Relaxed crystal structures

CuFeO(PO4) (C2/c), relaxed in r2SCAN:
{"group": "C2/c", "cell": {"a": 7.942, "b": 7.228, "c": 7.381, "beta": 125.63}, "sites": [["Cu", "4c", 0.25, 0.25, 0], ["Fe", "4b", 0, 0.5, 0], ["P", "4e", 0, 0.1172, 0.25], ["O", "8f", 0.1893, -0.0137, 0.3505], ["O", "8f", -0.0035, 0.2359, 0.0776], ["O", "4e", 0, 0.6123, 0.25]]}

CuCrO(PO4) (C2/c), relaxed in r2SCAN:
{"group": "C2/c", "cell": {"a": 7.803, "b": 7.275, "c": 7.287, "beta": 125.77}, "sites": [["Cu", "4c", 0.25, 0.25, 0], ["Cr", "4b", 0, 0.5, 0], ["P", "4e", 0, 0.1222, 0.25], ["O", "8f", 0.1906, -0.0101, 0.3493], ["O", "8f", -0.0055, 0.2405, 0.0743], ["O", "4e", 0, 0.6102, 0.25]]}

MgMnCu2P2 (Pmn21), relaxed in r2SCAN:
{"group": "Pmn2_1", "cell": {"a": 3.766, "b": 6.406, "c": 7.063}, "sites": [["Mn", "2a", 0, 0.2044, 0.675], ["Mg", "2a", 0, 0.714, 0.8215], ["Cu", "2a", 0, 0.1254, 0.0619], ["Cu", "2a", 0, 0.6216, 0.4385], ["P", "2a", 0, -0.0056, 0.3772], ["P", "2a", 0, 0.5019, 0.1252]]}

Mn2CuPSe (P-6m2), relaxed in r2SCAN:
{"group": "P-6m2", "cell": {"a": 3.848, "c": 6.488}, "sites": [["Mn", "2g", 0, 0, 0.2554], ["P", "1c", "1/3", "2/3", 0], ["Cu", "1e", "2/3", "1/3", 0], ["Se", "1f", "2/3", "1/3", 0.5]]}

CaMn2Cu3P3 (Amm2), relaxed in r2SCAN:
{"group": "Amm2", "cell": {"a": 3.855, "b": 11.072, "c": 6.223}, "sites": [["Ca", "2b", 0.5, 0, 0.575], ["Mn", "4e", 0.5, 0.2964, 0.6935], ["Cu", "2a", 0, 0, 0.2396], ["Cu", "4d", 0, 0.1262, 0.8764], ["P", "2b", 0.5, 0, 0.0199], ["P", "4d", 0, 0.3244, -0.0029]]}

NaMn2CuP2 (P4/nmm), relaxed in r2SCAN:
{"group": "P4/nmm", "origin": 2, "cell": {"a": 3.996, "c": 12.453}, "sites": [["Cu", "2a", 0.75, 0.25, 0], ["Mn", "4f", 0.75, 0.25, 0.2239], ["P", "2c", 0.25, 0.25, 0.11], ["P", "2c", 0.25, 0.25, 0.663], ["Na", "2c", 0.25, 0.25, 0.4226]]}
